Relaxed structures from a DFT study of the gas-phase abstraction Ir(EtCp)(cod) + CH3 → Ir(cyclo[CH2CH2CHCHCH2CHCHCH])(EtCp) + CH4; cod: 1,5-cyclooctadiene

They can include metastable forms and fragments. Learned potentials proposed many of the starting structures.

A free molecule (15 C, 20 H and 1 Ir atoms, doublet), relaxed in ωB97X-D3(BJ):
36
pbc="F F F"
Ir 0.239 -0.142 -0.591
C -2.923 1.836 0.322
H -2.378 1.196 1.033
H -3.437 2.631 0.884
H -3.697 1.22 -0.161
C -1.962 2.432 -0.706
H -2.521 3.063 -1.421
H -1.246 3.103 -0.206
C -1.185 1.406 -1.487
C 0.161 1.574 -1.983
H 0.763 2.474 -1.856
C 0.534 0.41 -2.73
H 1.461 0.259 -3.279
C -0.555 -0.517 -2.615
H -0.601 -1.509 -3.064
C -1.621 0.116 -1.885
H -2.586 -0.334 -1.655
C 0.557 0.74 1.344
H 0.297 1.806 1.377
C -0.077 -0.089 2.349
H -0.711 0.377 3.109
C -0.142 -1.569 2.11
H -1.062 -1.976 2.562
H 0.688 -2.12 2.593
C -0.158 -1.842 0.599
H -1.064 -2.354 0.252
C 1.024 -2.051 -0.19
H 0.908 -2.719 -1.053
C 2.437 -2.018 0.368
H 2.647 -2.928 0.962
H 3.128 -2.041 -0.491
C 2.684 -0.743 1.181
H 3.744 -0.452 1.115
H 2.484 -0.909 2.252
C 1.805 0.404 0.677
H 2.362 1.264 0.287

The reactants' complex (16 C, 24 H and 1 Ir atoms, doublet), relaxed in ωB97X-D3(BJ):
41
pbc="F F F"
Ir -0.09 0.523 -0.152
C 1.666 -0.762 -3.421
H 2.158 -0.794 -2.437
H 2.001 0.153 -3.935
H 2.016 -1.621 -4.014
C 0.147 -0.789 -3.267
H -0.33 -0.721 -4.261
H -0.173 -1.755 -2.845
C -0.402 0.314 -2.403
C 0.198 1.577 -2.133
H 1.163 1.922 -2.501
C -0.687 2.312 -1.269
H -0.518 3.325 -0.901
C -1.876 1.529 -1.065
H -2.76 1.826 -0.504
C -1.676 0.287 -1.732
H -2.38 -0.546 -1.758
C 1.417 1.202 1.144
H 1.875 2.123 0.764
C 0.121 1.351 1.758
H -0.277 2.373 1.801
C -0.381 0.456 2.88
H -1.439 0.709 3.054
H 0.15 0.678 3.826
C -0.277 -1.031 2.511
H 0.642 -1.479 2.923
H -1.11 -1.587 2.968
C -0.31 -1.231 0.994
H -1.151 -1.839 0.638
C 0.888 -1.297 0.198
H 0.842 -1.958 -0.679
C 2.29 -1.139 0.765
H 2.588 -2.036 1.341
H 2.984 -1.077 -0.089
C 2.416 0.139 1.606
H 2.263 -0.075 2.676
H 3.439 0.54 1.529
C -3.857 -0.399 1.49
H -2.866 -0.098 1.143
H -4.528 0.331 1.949
H -4.176 -1.44 1.406
